Cs2CdHgH6 (Fm-3m)

Cs2CdHgH6 was modelled from CsHgF3 (Pm-3m; itself a randomly generated crystal) by replacing 50% of the Hg by Cd in an ordered pattern, then replacing F by H.

Method
We optimised the atoms and lattice with plane-wave PBE in VASP, keeping the symmetry. For comparison we relaxed it with the machine-learned potential PET-MAD-S 1.6.

Computing times, on virtual CPUs of a shared server
Method | k-points | One run
PBE (VASP) | 6×6×6 | 2.1 min on 1 CPU
PET-MAD-S 1.6 | n/a | under 1 s on 1 CPU
One run is the wall time to compute the 10-atom cell from scratch, at fixed geometry with those k-points, plus any analysis of its bands, orbitals and charges, which differs between methods.

A machine-learned potential finds that this structure, once disturbed, distorts and gains at least 118 meV per atom. The density of states is a broadened average over interpolated bands, and can be 20% or more from the value at the Fermi level itself. PBE: This metal's phonons change too much with the k-mesh or smearing to give.

Structure
data_Cs2CdHgH6
_symmetry_space_group_name_H-M 'Fm-3m'
_symmetry_Int_Tables_number 225
_cell_length_a 8.67
_cell_length_b 8.67
_cell_length_c 8.67
_cell_angle_alpha 90
_cell_angle_beta 90
_cell_angle_gamma 90
loop_
_atom_site_label
_atom_site_fract_x
_atom_site_fract_y
_atom_site_fract_z
H1 0 0 0.2509
Cs1 0.25 0.25 0.25
Cd1 0 0 0.5
Hg1 0 0 0

Properties
Property | Method and value
Formation energy (eV/atom) | PBE gives 0.091, PET-MAD-S 1.6 gives 0.014
Volume per atom (Å³) | PBE gives 16.29, PET-MAD-S 1.6 gives 15.63
Density of states at E_F (states/eV per atom) | PBE gives 0.13

It has no band gap in PBE.

Stability
At 0 K, PBE finds it unstable, with imaginary vibration at the zone centre (down to 797i cm⁻¹). In PBE it is unstable against its elements.